Relaxed structures: amorphous Hf64Mg36 oxide

A learned potential made each cell by melting and quenching, and DFT then relaxed it at 0 K.

A cell of the glass, with its volume free (Hf24Mg14O62), relaxed in r2SCAN+rVV10:
100
Lattice="10.5442 0 0 0 10.5442 0 0 0 10.5442" pbc="T T T"
O 0.774 0.823 0.029
Hf 9.448 7.149 0.179
O 0.504 8.551 0.169
Hf 5.944 7.082 0.297
Mg 5.218 1.58 0.434
Mg 9.894 2.292 0.426
O 0.901 3.572 0.424
O 2.424 5.804 0.366
Mg 2.382 1.98 0.568
Mg 4.287 4.535 0.576
Mg 7.555 9.667 0.697
O 7.69 5.934 0.867
O 5.914 3.274 1.222
O 8.461 3.505 1.182
O 5.859 8.708 1.427
O 3.027 9.03 1.351
O 6.54 0.598 1.546
O 10.314 5.998 1.538
O 8.852 8.497 1.593
O 5.018 6.01 1.714
Mg 1.233 9.941 1.781
O 3.986 1.09 1.922
O 3.153 3.557 1.854
Hf 1.433 4.687 2.073
O 9.188 1.448 2.318
O 1.49 1.311 2.534
Hf 7.316 2.207 2.489
Hf 8.601 5.076 2.497
Hf 4.79 9.889 2.632
O 10.179 3.93 3.049
O 2.695 6.067 3.043
O 0.911 8.581 3.217
Mg 9.63 8.11 3.299
Hf 3.182 2.298 3.487
Hf 4.746 5.563 3.613
O 7.302 4.008 3.653
Hf 0.038 1.974 3.796
O 1.767 3.704 3.971
O 9.386 6.214 3.998
O 3.58 8.945 4.129
O 6.433 6.595 4.211
O 6.168 9.524 4.195
O 4.673 3.666 4.314
Hf 2.168 7.521 4.297
O 6.916 1.564 4.396
O 4.181 0.806 4.496
Mg 7.987 10.31 4.615
O 9.785 0.45 4.719
Mg 0.209 4.865 4.883
O 1.737 1.384 5.088
O 8.849 8.521 5.109
O 4.037 6.578 5.238
Mg 5.326 8.08 5.331
Hf 8.04 6.679 5.441
Mg 5.755 0.305 5.607
Hf 6.406 3.268 5.562
O 10.306 3.172 5.739
O 1.479 6.136 5.654
Hf 2.862 10.303 5.653
O 1.451 8.769 6.017
Mg 10.147 9.75 6.126
O 7.442 4.887 6.217
Mg 3.27 5.281 6.521
O 4.499 9.477 6.635
O 9.722 5.919 6.659
O 7.642 10.392 6.704
O 7.965 2.561 6.802
O 5.626 1.716 6.881
Hf 1.13 2.231 6.883
O 5.04 4.243 7.028
O 6.732 7.465 6.955
O 2.99 0.972 7.331
O 2.561 3.604 7.303
Hf 0.742 7.086 7.362
O 0.245 0.56 7.523
Hf 9.049 4.085 7.521
Mg 6.24 5.618 7.812
O 9.797 8.563 7.854
Hf 7.711 8.882 8.049
Hf 4.196 2.578 8.096
O 2.433 6.206 8.116
Hf 7.377 1.318 8.265
O 0.28 3.507 8.313
Hf 4.127 9.81 8.636
O 7.96 5.185 8.765
O 2.11 9.068 8.8
O 6.175 10.098 8.855
O 0.176 6.285 9.24
Hf 0.204 10.064 9.237
O 6.008 2.503 9.287
O 8.569 2.659 9.32
Hf 1.687 4.632 9.289
O 8.668 10.419 9.43
O 3.895 0.93 9.683
O 5.566 5.36 9.727
O 4.398 8.017 9.677
O 3.317 3.456 9.756
O 7.609 7.915 9.837
Hf 7.181 4.007 10.239
Hf 2.477 7.795 10.459

A cell of the glass, with its volume free (Hf24Mg14O62), relaxed in r2SCAN+rVV10:
100
Lattice="10.6334 0 0 0 10.6334 0 0 0 10.6334" pbc="T T T"
Hf 5.849 1.262 0.186
O 0.213 6.526 0.244
O 9.399 0.724 0.296
O 7.403 2.692 0.388
O 2.949 7.893 0.546
O 8.536 8.005 0.527
Mg 4.85 8.99 0.459
O 10.03 3.381 0.6
O 5.337 5.029 0.72
O 6.656 10.277 1.007
O 2.042 1.642 1.1
O 2.475 4.63 1.073
Mg 3.83 6.194 1.11
Hf 6.973 6.477 1.061
O 0.607 9.134 1.104
Hf 0.457 4.933 1.408
Hf 0.411 0.585 1.459
O 4.609 2.159 1.57
O 5.344 7.516 1.62
Hf 8.556 2.973 2.138
O 9.414 5.853 2.261
Hf 9.641 7.901 2.318
O 3.929 9.807 2.305
Mg 5.347 3.85 2.427
O 7.18 4.638 2.399
Hf 2.251 8.612 2.402
O 7.552 7.44 2.815
Mg 7.366 10.537 2.797
Hf 3.261 1.084 2.854
O 10.205 1.739 2.85
O 3.411 6.957 3.044
O 7.412 1.783 3.208
O 9.131 9.694 3.238
O 1.5 10.474 3.156
O 0.77 7.61 3.278
O 1.005 4.846 3.373
Hf 5.324 7.861 3.555
O 2.159 2.386 3.928
O 9.161 3.82 3.866
Mg 2.843 5.297 3.886
Hf 8.08 5.635 4.019
O 4.411 4.201 4.095
O 6.349 9.56 4.098
Mg 10.362 0.233 4.385
O 4.376 1.042 4.537
Hf 0.469 3.283 4.633
O 6.202 6.433 4.584
O 9.203 7.13 4.722
Mg 8.14 8.745 4.912
Mg 8.101 2.448 5.014
Mg 0.466 6.698 5.018
O 4.004 8.651 5.01
Mg 3.54 2.776 5.374
O 10.005 1.846 5.557
O 7.524 4.358 5.722
Mg 5.444 5.044 5.686
Hf 5.12 10.201 5.692
O 2.317 5.88 5.765
O 10.382 4.887 5.944
O 9.457 9.803 6.075
O 1.218 8.227 6.181
O 7.104 1.299 6.301
O 1.738 3.288 6.354
O 6.794 9.179 6.492
Hf 3.157 7.544 6.632
O 4.797 3.564 6.698
O 1.774 0.346 6.841
O 4.885 6.5 6.988
O 4.674 0.904 7.212
Hf 8.818 4.759 7.297
Mg 0.699 1.944 7.413
Hf 0.459 9.587 7.363
Hf 8.09 10.535 7.442
Hf 1.341 4.985 7.52
O 4.352 9.049 7.546
Hf 5.938 2.404 7.637
O 7.721 6.482 7.703
Hf 6.098 7.79 7.95
O 10.154 3.368 8.246
O 9.807 0.723 8.254
O 10.24 5.943 8.258
O 2.251 6.783 8.321
Hf 3.227 0.215 8.438
O 7.563 3.487 8.423
O 7.874 8.953 8.735
O 10.369 8.5 8.947
O 1.948 9.449 8.913
O 7.225 0.964 9.087
O 2.181 1.745 9.11
O 2.268 4.284 9.092
Hf 8.931 7.117 9.3
O 4.996 2.776 9.519
Hf 9.024 2.281 9.571
O 5.929 7.562 9.883
Hf 1.434 7.767 9.865
Mg 6.49 4.207 10.014
O 4.454 0.024 10.061
O 7.964 5.529 10.214
Hf 3.021 3.058 10.388
Mg 8.179 9.836 10.472

A cell of the glass, with its volume free (Hf24Mg14O62), relaxed in r2SCAN+rVV10:
100
Lattice="10.6836 0 0 0 10.6836 0 0 0 10.6836" pbc="T T T"
Hf 5.045 3.29 0.086
Mg 1.72 4.002 0.092
O 8.71 5.468 0.146
Mg 6.899 6.492 0.11
O 1.602 2.004 0.214
O 9.303 2.508 0.283
O 4.734 9.229 0.51
O 1.813 9.654 0.601
Mg 8.824 9.021 0.741
O 6.292 4.7 0.869
Hf 6.008 10.654 0.911
Mg 2.91 0.708 1.032
Hf 3.238 8.129 1.059
Hf 8.241 3.857 1.277
Mg 0.054 1.628 1.427
O 6.844 2.119 1.525
O 9.982 10.471 1.473
Mg 9.991 6.414 1.601
O 4.455 3.239 2.021
O 3.839 6.446 1.977
O 6.862 6.813 2.038
O 1.168 7.142 2.02
O 7.441 9.945 2.068
O 1.803 4.347 2.21
Hf 0.647 9.145 2.343
O 4.778 0.527 2.543
O 9.446 4.684 2.525
O 9.39 8.114 2.551
Hf 5.442 5.468 2.678
O 2.048 1.275 2.878
O 2.673 9.013 2.871
O 9.878 1.853 3.23
Hf 5.974 2.03 3.336
Hf 2.874 3.082 3.297
Hf 8.806 0.042 3.38
Hf 2.221 6.099 3.394
Hf 7.688 7.678 3.667
O 6.414 3.99 3.768
O 0.055 10.194 3.94
Mg 3.427 10.461 3.916
O 3.864 4.823 4.093
O 5.739 6.764 4.231
O 7.465 1.343 4.45
Mg 9.757 4.793 4.431
O 0.666 5.884 4.649
O 8.548 6.314 4.664
O 7.934 9.406 4.683
Hf 0.446 1.476 4.77
O 4.442 2.344 4.754
O 2.815 7.082 5.029
O 1.869 3.04 5.072
O 4.317 9.448 5.435
O 2.286 0.546 5.53
O 10.093 3.232 5.639
Hf 5.382 4.171 5.685
Hf 4.697 7.485 5.774
O 9.892 0.625 6.137
Mg 8.373 2.368 6.136
O 1.054 8.921 6.113
O 7.238 4.271 6.369
Hf 1.182 6.862 6.379
Mg 7.243 10.081 6.385
Hf 3.079 2.173 6.529
Mg 8.06 6.242 6.487
O 6.572 7.638 6.534
O 4.666 5.625 6.82
Hf 2.814 9.698 6.883
O 10.043 5.754 7.013
O 4.867 2.882 7.228
O 7.338 1.242 7.401
O 1.995 5.302 7.409
Hf 10.302 9.759 7.416
Hf 0.245 3.974 7.473
O 3.282 7.794 7.45
O 8.467 9.069 7.651
O 3.676 0.678 7.757
O 1.526 2.432 7.792
O 5.757 9.841 7.904
O 9.103 3.236 8.157
O 0.228 7.761 8.162
Mg 7.398 4.325 8.31
Hf 5.575 1.105 8.443
O 1.511 10.037 8.433
O 7.892 6.245 8.476
Hf 6.729 8.191 8.529
Hf 3.607 6.081 8.683
O 10.018 0.431 8.997
Mg 1.228 1.108 9.218
Hf 9.811 6.349 9.213
Hf 8.523 1.645 9.291
O 5.399 6.734 9.333
O 6.564 2.971 9.421
O 0.368 4.775 9.471
Mg 1.153 8.552 9.736
O 7.034 0.423 9.919
O 3.579 4.371 9.941
O 2.594 7.208 10.045
O 7.432 8.333 10.35
O 4.584 1.311 10.442
O 10.225 7.728 10.663
